Relaxed structures: Cmcm InBr(010) on Fd-3m Ge(100)

4 cells of InBr(010) on 5 of Ge(100), with [001] along [01-3]; the film is strained by −0.6% and −1.5% in the plane and +1.0% along its normal. The learned potential PET-MAD placed the film on the substrate, for up to three pairs of terminations. DFT then relaxed up to 6 Å on each side of the interface, with the rest of the substrate held and the rest of the film rigid, and the same atoms of each slab alone.

The interface (32 Br, 80 Ge, 10 H and 32 In atoms), relaxed in r2SCAN+rVV10:
154
Lattice="4.0008 8.0016 0 -8.0016 4.0008 0 0 0 60.48" pbc="T T F"
H -2.807 2.016 6.944
H -1.188 2.007 6.949
H -6.807 6.016 6.944
H -5.189 6.008 6.949
H -2.807 6.016 6.944
H -1.188 6.008 6.949
H 1.194 6.016 6.944
H 2.812 6.008 6.949
H -2.807 10.017 6.944
H -1.188 10.009 6.949
Ge -3.996 2.009 7.888
Ge 0.005 2.009 7.888
Ge -3.996 6.01 7.888
Ge 0.005 6.01 7.888
Ge -3.996 10.011 7.888
Ge 0.003 0.008 9.265
Ge -3.997 4.009 9.265
Ge 0.003 4.009 9.265
Ge -3.997 8.01 9.265
Ge 0.003 8.01 9.265
Ge -5.998 4.005 10.674
Ge -1.997 4.005 10.674
Ge 2.004 4.005 10.674
Ge -1.997 8.006 10.674
Ge 2.004 8.006 10.674
Ge -1.999 2.005 12.095
Ge -6 6.005 12.095
Ge -1.999 6.005 12.095
Ge 2.001 6.005 12.095
Ge -2 10.006 12.095
Ge -4.001 2 13.512
Ge 0 2 13.512
Ge -4.001 6.001 13.512
Ge 0 6.001 13.512
Ge -4.001 10.002 13.512
Ge 0 0 14.927
Ge -4.001 4.001 14.927
Ge 0 4.001 14.927
Ge -4.001 8.002 14.927
Ge 0 8.002 14.927
Ge -6.001 4.001 16.341
Ge -2 4.001 16.341
Ge 2 4.001 16.341
Ge -2 8.002 16.341
Ge 2 8.002 16.341
Ge -2 2 17.756
Ge -6.001 6.001 17.756
Ge -2 6.001 17.756
Ge 2 6.001 17.756
Ge -2 10.002 17.756
Ge -4.001 2 19.17
Ge 0 2 19.17
Ge -4.001 6.001 19.17
Ge 0 6.001 19.17
Ge -4.001 10.002 19.17
Ge 0 0 20.585
Ge -4.001 4.001 20.585
Ge 0 4.001 20.585
Ge -4.001 8.002 20.585
Ge 0 8.002 20.585
Ge -6.001 4.001 21.999
Ge -2 4.001 21.999
Ge 2 4.001 21.999
Ge -2 8.002 21.999
Ge 2 8.002 21.999
Ge -2 2 23.414
Ge -6.001 6.001 23.414
Ge -2 6.001 23.414
Ge 2 6.001 23.414
Ge -2 10.002 23.414
Ge -3.991 2.072 24.812
Ge 0.004 5.935 24.794
Ge -4.015 6.072 24.845
Ge -4.008 9.99 24.843
Ge 0.002 1.929 24.852
Ge 0.039 7.995 26.068
Ge 0.035 3.942 26.238
Ge -4.034 4.092 26.256
Ge -4.018 8.05 26.342
Ge -3.991 11.93 26.327
Ge -1.993 4.017 27.632
Ge -1.867 8.014 27.562
Ge 1.91 8.014 27.63
Ge 1.954 3.944 27.789
Ge -5.994 4.026 27.771
Ge 1.205 6.031 28.947
Ge -2.616 2.032 28.966
Ge -1.373 6.087 29.024
Ge -1.245 9.941 28.989
Ge -5.819 5.967 29.29
In -0.293 1.997 30.275
In -3.616 4.571 30.734
In -1.756 8.101 31.044
In 2.028 6.154 31.49
Br -3.544 11.454 31.693
Br -4.562 7.75 31.84
Br -0.427 4.213 31.994
Br 1.007 8.77 32.136
Br -4.032 4.085 33.966
Br -1.824 7.693 34.038
Br 1.957 6.019 34.26
Br 0.058 1.77 34.661
In -4.867 6.891 34.837
In -2.894 11.017 34.767
In -1.028 4.767 34.885
In 0.943 8.953 34.994
In -1.959 2.893 37.457
In -5.96 4.893 37.457
In 0.041 6.894 37.457
In -3.959 8.894 37.457
Br 1.042 3.896 38.074
Br -2.959 5.896 38.074
Br 3.042 7.896 38.074
Br -0.959 9.897 38.074
Br -1.959 2.896 40.455
Br -5.96 4.896 40.455
Br 0.041 6.897 40.455
Br -3.959 8.897 40.455
In 1.037 3.896 41.076
In -2.964 5.896 41.076
In 3.037 7.897 41.076
In -0.963 9.897 41.076
In 0.041 1.893 43.624
In -3.959 3.893 43.624
In 2.042 5.893 43.624
In -1.959 7.894 43.624
Br -0.959 4.896 44.241
Br -4.959 6.896 44.241
Br 1.042 8.897 44.241
Br -2.959 10.897 44.241
Br 0.042 1.896 46.622
Br -3.959 3.896 46.622
Br 2.042 5.897 46.622
Br -1.959 7.897 46.622
In -0.964 4.896 47.243
In -4.964 6.896 47.243
In 1.037 8.897 47.243
In -2.964 10.897 47.243
In -1.962 2.895 49.826
In -5.963 4.895 49.826
In 0.038 6.896 49.826
In -3.963 8.896 49.826
Br 1.042 3.905 50.445
Br -2.959 5.906 50.445
Br 3.042 7.906 50.445
Br -0.959 9.907 50.445
Br -1.965 2.903 52.823
Br -5.966 4.904 52.823
Br 0.035 6.904 52.823
Br -3.966 8.905 52.823
In 1.032 3.897 53.46
In -2.969 5.898 53.46
In 3.033 7.898 53.46
In -0.968 9.898 53.46

The strained slab of Cmcm InBr(010) alone (32 Br and 32 In atoms), relaxed in r2SCAN+rVV10:
64
Lattice="4.0008 8.0016 0 -8.0016 4.0008 0 0 0 35.84" pbc="T T F"
In 0.046 1.914 6.812
In -3.954 3.915 6.812
In 2.047 5.915 6.812
In -1.954 7.915 6.812
Br -0.953 4.923 7.447
Br -4.953 6.924 7.447
Br 1.048 8.924 7.447
Br -2.953 10.924 7.447
Br 0.048 1.923 9.823
Br -3.953 3.923 9.823
Br 2.049 5.924 9.823
Br -1.952 7.924 9.823
In -0.948 4.922 10.442
In -4.949 6.923 10.442
In 1.053 8.923 10.442
In -2.948 10.923 10.442
In -1.949 2.921 13.025
In -5.95 4.921 13.025
In 0.051 6.921 13.025
In -3.95 8.922 13.025
Br 1.052 3.923 13.642
Br -2.949 5.924 13.642
Br 3.052 7.924 13.642
Br -0.949 9.925 13.642
Br -1.949 2.924 16.023
Br -5.95 4.924 16.023
Br 0.051 6.925 16.023
Br -3.95 8.925 16.023
In 1.047 3.924 16.644
In -2.954 5.924 16.644
In 3.047 7.924 16.644
In -0.954 9.925 16.644
In 0.051 1.92 19.192
In -3.95 3.921 19.192
In 2.051 5.921 19.192
In -1.949 7.922 19.192
Br -0.949 4.923 19.809
Br -4.95 6.924 19.809
Br 1.052 8.924 19.809
Br -2.949 10.925 19.809
Br 0.051 1.924 22.19
Br -3.95 3.924 22.19
Br 2.052 5.924 22.19
Br -1.949 7.925 22.19
In -0.954 4.924 22.811
In -4.955 6.924 22.811
In 1.047 8.925 22.811
In -2.954 10.925 22.811
In -1.953 2.922 25.394
In -5.954 4.923 25.394
In 0.048 6.923 25.394
In -3.953 8.924 25.394
Br 1.052 3.933 26.012
Br -2.949 5.933 26.012
Br 3.052 7.934 26.012
Br -0.949 9.934 26.012
Br -1.955 2.931 28.391
Br -5.956 4.931 28.391
Br 0.045 6.932 28.391
Br -3.956 8.932 28.391
In 1.042 3.925 29.028
In -2.959 5.925 29.028
In 3.042 7.926 29.028
In -0.958 9.926 29.028
